Relaxed structures: BaSb2B2O7

In BaSb2B2O7, one Sb atom in 8 was replaced by Ge, As or Hf. All runs used one cell of 48 atoms, in which the atoms and the lattice relaxed.

BaSb2B2O7 (R32), relaxed in SG4 (VASP):
{"group": "R32", "cell": {"a": 5.057, "c": 22.177}, "sites": [["B", "6c", 0, 0, 0.4339], ["Ba", "3a", 0, 0, 0], ["O", "3b", 0, 0, 0.5], ["O", "18f", 0.0291, 0.583, 0.0755], ["Sb", "6c", 0, 0, 0.2077]]}

BaSb2B2O7 (R32), relaxed in r2SCAN+D3(BJ) (our DFT code):
{"group": "R32", "cell": {"a": 5.089, "c": 21.851}, "sites": [["B", "6c", 0, 0, 0.4332], ["Ba", "3a", 0, 0, 0], ["O", "3b", 0, 0, 0.5], ["O", "18f", 0.0276, 0.5657, 0.0744], ["Sb", "6c", 0, 0, 0.2089]]}

Ge substituting for Sb in BaSb2B2O7 (R32), 1 in 8, spin-polarized, relaxed in r2SCAN (our DFT code):
{"group": "R3", "cell": {"a": 10.175, "c": 22.053}, "sites": [["B", "3a", 0, 0, 0.4338], ["B", "3a", 0, 0, 0.5664], ["B", "9b", 0.0006, 0.502, 0.4335], ["B", "9b", 0.1645, 0.3336, 0.8984], ["Ba", "3a", 0, 0, 0.0002], ["Ba", "9b", 0.1697, 0.3396, 0.3332], ["Ge", "3a", 0, 0, 0.2212], ["O", "3a", 0, 0, 0.5003], ["O", "9b", 0.0095, 0.5045, 0.4995], ["O", "9b", 0.0126, 0.2307, 0.9254], ["O", "9b", 0.0187, 0.7301, 0.9252], ["O", "9b", 0.0556, 0.1537, 0.5922], ["O", "9b", 0.0611, 0.6784, 0.7423], ["O", "9b", 0.0661, 0.1811, 0.7397], ["O", "9b", 0.1209, 0.4386, 0.7425], ["O", "9b", 0.1523, 0.0446, 0.4088], ["O", "9b", 0.1782, 0.054, 0.2548], ["Sb", "3a", 0, 0, 0.7899], ["Sb", "9b", 0.1641, 0.8296, 0.5424], ["Sb", "9b", 0.1648, 0.3335, 0.1251]]}

Ge substituting for Sb in BaSb2B2O7 (R32), 1 in 8, spin-polarized, relaxed in PBEsol (our DFT code):
{"group": "R3", "cell": {"a": 10.107, "c": 22.099}, "sites": [["B", "3a", 0, 0, 0.4334], ["B", "3a", 0, 0, 0.5663], ["B", "9b", 0.0007, 0.4972, 0.5651], ["B", "9b", 0.0018, 0.5039, 0.4337], ["Ba", "3a", 0, 0, 0.0014], ["Ba", "9b", 0.171, 0.8287, 0.333], ["Ge", "3a", 0, 0, 0.2187], ["O", "3a", 0, 0, 0.5001], ["O", "9b", 0.0126, 0.2253, 0.9264], ["O", "9b", 0.0187, 0.5084, 0.4996], ["O", "9b", 0.0209, 0.7245, 0.9253], ["O", "9b", 0.0513, 0.1537, 0.592], ["O", "9b", 0.0542, 0.677, 0.7433], ["O", "9b", 0.0636, 0.1818, 0.7384], ["O", "9b", 0.1285, 0.4445, 0.744], ["O", "9b", 0.1511, 0.0357, 0.4087], ["O", "9b", 0.1785, 0.0454, 0.2524], ["Sb", "3a", 0, 0, 0.7898], ["Sb", "9b", 0.1641, 0.8281, 0.5419], ["Sb", "9b", 0.1641, 0.3354, 0.1263]]}

Ge substituting for Sb in BaSb2B2O7 (R32), 1 in 8, spin-polarized, relaxed in r2SCAN+D3(BJ) (our DFT code):
{"group": "R3", "cell": {"a": 10.15, "c": 21.879}, "sites": [["B", "3a", 0, 0, 0.4333], ["B", "3a", 0, 0, 0.5668], ["B", "9b", 0.0007, 0.5023, 0.4331], ["B", "9b", 0.1641, 0.3334, 0.8988], ["Ba", "3a", 0, 0, 0.0003], ["Ba", "9b", 0.1698, 0.34, 0.3331], ["Ge", "3a", 0, 0, 0.221], ["O", "3a", 0, 0, 0.5002], ["O", "9b", 0.0105, 0.5048, 0.4995], ["O", "9b", 0.012, 0.2308, 0.926], ["O", "9b", 0.0189, 0.7306, 0.9258], ["O", "9b", 0.057, 0.154, 0.5926], ["O", "9b", 0.0613, 0.6778, 0.7419], ["O", "9b", 0.0671, 0.1808, 0.7391], ["O", "9b", 0.1204, 0.4382, 0.7421], ["O", "9b", 0.1525, 0.0448, 0.4082], ["O", "9b", 0.178, 0.0536, 0.255], ["Sb", "3a", 0, 0, 0.7899], ["Sb", "9b", 0.1638, 0.8291, 0.5423], ["Sb", "9b", 0.1646, 0.3338, 0.1253]]}

Ge substituting for Sb in BaSb2B2O7 (R32), 1 in 8, spin-polarized, relaxed in HSE06 (our DFT code):
{"group": "R3", "cell": {"a": 10.14, "c": 22.237}, "sites": [["B", "3a", 0, 0, 0.4342], ["B", "3a", 0, 0, 0.5657], ["B", "9b", 0.0006, 0.5022, 0.4341], ["B", "9b", 0.1644, 0.3335, 0.8978], ["Ba", "3a", 0, 0, 0.0005], ["Ba", "9b", 0.1702, 0.8296, 0.3332], ["Ge", "3a", 0, 0, 0.2214], ["O", "3a", 0, 0, 0.5002], ["O", "9b", 0.0103, 0.5048, 0.4995], ["O", "9b", 0.013, 0.2281, 0.9245], ["O", "9b", 0.0194, 0.7276, 0.9243], ["O", "9b", 0.0531, 0.1534, 0.5912], ["O", "9b", 0.0585, 0.6785, 0.7433], ["O", "9b", 0.0641, 0.1815, 0.7405], ["O", "9b", 0.1238, 0.441, 0.7436], ["O", "9b", 0.1516, 0.041, 0.4096], ["O", "9b", 0.1786, 0.051, 0.2538], ["Sb", "3a", 0, 0, 0.7897], ["Sb", "9b", 0.164, 0.8293, 0.5425], ["Sb", "9b", 0.1648, 0.3341, 0.1249]]}

As substituting for Sb in BaSb2B2O7 (R32), 1 in 8, relaxed in r2SCAN (our DFT code):
{"group": "R3", "cell": {"a": 10.156, "c": 22.016}, "sites": [["As", "3a", 0, 0, 0.215], ["B", "3a", 0, 0, 0.434], ["B", "3a", 0, 0, 0.5668], ["B", "9b", 0.1662, 0.8293, 0.8986], ["B", "9b", 0.1666, 0.3338, 0.7667], ["Ba", "3a", 0, 0, 0.9987], ["Ba", "9b", 0.0028, 0.5007, 0.9987], ["O", "3a", 0, 0, 0.5004], ["O", "9b", 0.0016, 0.5009, 0.4998], ["O", "9b", 0.0129, 0.7323, 0.925], ["O", "9b", 0.0178, 0.2427, 0.9262], ["O", "9b", 0.0499, 0.1526, 0.5923], ["O", "9b", 0.0596, 0.1813, 0.7414], ["O", "9b", 0.0609, 0.6814, 0.7415], ["O", "9b", 0.1212, 0.4409, 0.7419], ["O", "9b", 0.1532, 0.0489, 0.4087], ["O", "9b", 0.1714, 0.0685, 0.2571], ["Sb", "3a", 0, 0, 0.7904], ["Sb", "9b", 0.0004, 0.4973, 0.209], ["Sb", "9b", 0.0014, 0.5016, 0.7915]]}

As substituting for Sb in BaSb2B2O7 (R32), 1 in 8, relaxed in PBEsol (our DFT code):
{"group": "R3", "cell": {"a": 10.086, "c": 22.11}, "sites": [["As", "3a", 0, 0, 0.2139], ["B", "3a", 0, 0, 0.4337], ["B", "3a", 0, 0, 0.5665], ["B", "9b", 0.0002, 0.4996, 0.4335], ["B", "9b", 0.1658, 0.8293, 0.8987], ["Ba", "3a", 0, 0, 0.9992], ["Ba", "9b", 0.0033, 0.5007, 0.999], ["O", "3a", 0, 0, 0.5], ["O", "9b", 0.0048, 0.5014, 0.4999], ["O", "9b", 0.0129, 0.7238, 0.9246], ["O", "9b", 0.0185, 0.2354, 0.9266], ["O", "9b", 0.0402, 0.1516, 0.5915], ["O", "9b", 0.0536, 0.1818, 0.7412], ["O", "9b", 0.0548, 0.6822, 0.7421], ["O", "9b", 0.1279, 0.4469, 0.7425], ["O", "9b", 0.153, 0.0432, 0.4086], ["O", "9b", 0.172, 0.0608, 0.2564], ["Sb", "3a", 0, 0, 0.7908], ["Sb", "9b", 0.0012, 0.5017, 0.7923], ["Sb", "9b", 0.163, 0.3334, 0.5417]]}

As substituting for Sb in BaSb2B2O7 (R32), 1 in 8, relaxed in SG4 (VASP):
{"group": "R3", "cell": {"a": 10.072, "c": 22.155}, "sites": [["As", "3a", 0, 0, 0.2133], ["B", "3a", 0, 0, 0.4339], ["B", "3a", 0, 0, 0.5662], ["B", "9b", 0.0002, 0.4997, 0.4337], ["B", "9b", 0.1656, 0.8294, 0.8986], ["Ba", "3a", 0, 0, 0.9991], ["Ba", "9b", 0.003, 0.5006, 0.9989], ["O", "3a", 0, 0, 0.5], ["O", "9b", 0.0051, 0.5018, 0.4999], ["O", "9b", 0.0127, 0.7237, 0.9243], ["O", "9b", 0.0182, 0.2347, 0.9263], ["O", "9b", 0.04, 0.1517, 0.5912], ["O", "9b", 0.053, 0.1817, 0.7416], ["O", "9b", 0.0541, 0.6821, 0.7424], ["O", "9b", 0.1285, 0.4476, 0.7429], ["O", "9b", 0.153, 0.0424, 0.4089], ["O", "9b", 0.1724, 0.0606, 0.2561], ["Sb", "3a", 0, 0, 0.7914], ["Sb", "9b", 0.001, 0.5016, 0.7929], ["Sb", "9b", 0.1631, 0.3335, 0.541]]}

As substituting for Sb in BaSb2B2O7 (R32), 1 in 8, relaxed in r2SCAN+D3(BJ) (our DFT code):
{"group": "R3", "cell": {"a": 10.133, "c": 21.827}, "sites": [["As", "3a", 0, 0, 0.215], ["B", "3a", 0, 0, 0.4335], ["B", "3a", 0, 0, 0.5674], ["B", "9b", 0.1664, 0.8297, 0.8991], ["B", "9b", 0.1666, 0.3337, 0.7663], ["Ba", "3a", 0, 0, 0.9982], ["Ba", "9b", 0.0025, 0.5006, 0.9983], ["O", "3a", 0, 0, 0.5005], ["O", "9b", 0.0021, 0.5009, 0.4998], ["O", "9b", 0.0128, 0.7342, 0.9256], ["O", "9b", 0.0172, 0.2442, 0.9268], ["O", "9b", 0.0527, 0.1532, 0.593], ["O", "9b", 0.0598, 0.1811, 0.7408], ["O", "9b", 0.0608, 0.6811, 0.741], ["O", "9b", 0.1211, 0.4409, 0.7414], ["O", "9b", 0.1534, 0.049, 0.4082], ["O", "9b", 0.1712, 0.0698, 0.2576], ["Sb", "3a", 0, 0, 0.7904], ["Sb", "9b", 0.0002, 0.4974, 0.2088], ["Sb", "9b", 0.0014, 0.5015, 0.7916]]}

As substituting for Sb in BaSb2B2O7 (R32), 1 in 8, relaxed in HSE06 (our DFT code):
{"group": "R3", "cell": {"a": 10.119, "c": 22.222}, "sites": [["As", "3a", 0, 0, 0.2148], ["B", "3a", 0, 0, 0.4344], ["B", "3a", 0, 0, 0.566], ["B", "9b", 0.1659, 0.8289, 0.8981], ["B", "9b", 0.1666, 0.3336, 0.7674], ["Ba", "3a", 0, 0, 0.9993], ["Ba", "9b", 0.003, 0.5007, 0.999], ["O", "3a", 0, 0, 0.5002], ["O", "9b", 0.0024, 0.5013, 0.4998], ["O", "9b", 0.0129, 0.7281, 0.9239], ["O", "9b", 0.0186, 0.2393, 0.9254], ["O", "9b", 0.0448, 0.1519, 0.591], ["O", "9b", 0.0574, 0.1817, 0.7423], ["O", "9b", 0.0584, 0.6817, 0.7425], ["O", "9b", 0.124, 0.4432, 0.743], ["O", "9b", 0.1528, 0.046, 0.4094], ["O", "9b", 0.1716, 0.0651, 0.256], ["Sb", "3a", 0, 0, 0.7903], ["Sb", "9b", 0.0002, 0.4968, 0.2092], ["Sb", "9b", 0.0012, 0.5014, 0.7914]]}

Hf substituting for Sb in BaSb2B2O7 (R32), 1 in 8, spin-polarized, relaxed in r2SCAN (our DFT code):
{"group": "R3", "cell": {"a": 10.14, "c": 21.854}, "sites": [["B", "3a", 0, 0, 0.4313], ["B", "3a", 0, 0, 0.5684], ["B", "9b", 0.1696, 0.8244, 0.8992], ["B", "9b", 0.1746, 0.8219, 0.7674], ["Ba", "3a", 0, 0, 0.9911], ["Ba", "9b", 0.1648, 0.8294, 0.336], ["Hf", "3a", 0, 0, 0.2186], ["O", "3a", 0, 0, 0.5001], ["O", "9b", 0.0112, 0.7283, 0.9193], ["O", "9b", 0.018, 0.2297, 0.9116], ["O", "9b", 0.0471, 0.1528, 0.593], ["O", "9b", 0.0647, 0.6787, 0.739], ["O", "9b", 0.0653, 0.1878, 0.758], ["O", "9b", 0.1181, 0.4403, 0.7371], ["O", "9b", 0.1511, 0.0464, 0.4063], ["O", "9b", 0.1819, 0.0668, 0.2681], ["O", "9b", 0.2005, 0.7897, 0.8341], ["Sb", "3a", 0, 0, 0.8049], ["Sb", "9b", 0.0148, 0.5071, 0.2014], ["Sb", "9b", 0.1666, 0.3379, 0.1246]]}

Hf substituting for Sb in BaSb2B2O7 (R32), 1 in 8, spin-polarized, relaxed in PBEsol (our DFT code):
{"group": "R3", "cell": {"a": 10.073, "c": 21.92}, "sites": [["B", "3a", 0, 0, 0.4315], ["B", "3a", 0, 0, 0.569], ["B", "9b", 0.1695, 0.8236, 0.8989], ["B", "9b", 0.1752, 0.8227, 0.7674], ["Ba", "3a", 0, 0, 0.9909], ["Ba", "9b", 0.1655, 0.8297, 0.3358], ["Hf", "3a", 0, 0, 0.2177], ["O", "3a", 0, 0, 0.5006], ["O", "9b", 0.0117, 0.7212, 0.9197], ["O", "9b", 0.0196, 0.223, 0.9101], ["O", "9b", 0.0417, 0.1526, 0.5934], ["O", "9b", 0.0566, 0.1892, 0.7588], ["O", "9b", 0.0583, 0.6807, 0.7397], ["O", "9b", 0.1245, 0.4469, 0.7367], ["O", "9b", 0.1504, 0.0392, 0.4068], ["O", "9b", 0.1818, 0.0604, 0.2675], ["O", "9b", 0.2017, 0.7885, 0.834], ["Sb", "3a", 0, 0, 0.8062], ["Sb", "9b", 0.0154, 0.5076, 0.2008], ["Sb", "9b", 0.1662, 0.337, 0.1251]]}

Hf substituting for Sb in BaSb2B2O7 (R32), 1 in 8, spin-polarized, relaxed in r2SCAN+D3(BJ) (our DFT code):
{"group": "R3", "cell": {"a": 10.118, "c": 21.651}, "sites": [["B", "3a", 0, 0, 0.4309], ["B", "3a", 0, 0, 0.5693], ["B", "9b", 0.1705, 0.8247, 0.8995], ["B", "9b", 0.1747, 0.8215, 0.7669], ["Ba", "3a", 0, 0, 0.9909], ["Ba", "9b", 0.1659, 0.8289, 0.3362], ["Hf", "3a", 0, 0, 0.2188], ["O", "3a", 0, 0, 0.5005], ["O", "9b", 0.0118, 0.7293, 0.9196], ["O", "9b", 0.0172, 0.2301, 0.9115], ["O", "9b", 0.0499, 0.1536, 0.594], ["O", "9b", 0.0658, 0.678, 0.7382], ["O", "9b", 0.067, 0.1876, 0.758], ["O", "9b", 0.1165, 0.4387, 0.7362], ["O", "9b", 0.1512, 0.0465, 0.4059], ["O", "9b", 0.1819, 0.0664, 0.2689], ["O", "9b", 0.2014, 0.7888, 0.834], ["Sb", "3a", 0, 0, 0.8056], ["Sb", "9b", 0.0155, 0.5083, 0.2011], ["Sb", "9b", 0.1663, 0.3379, 0.1246]]}
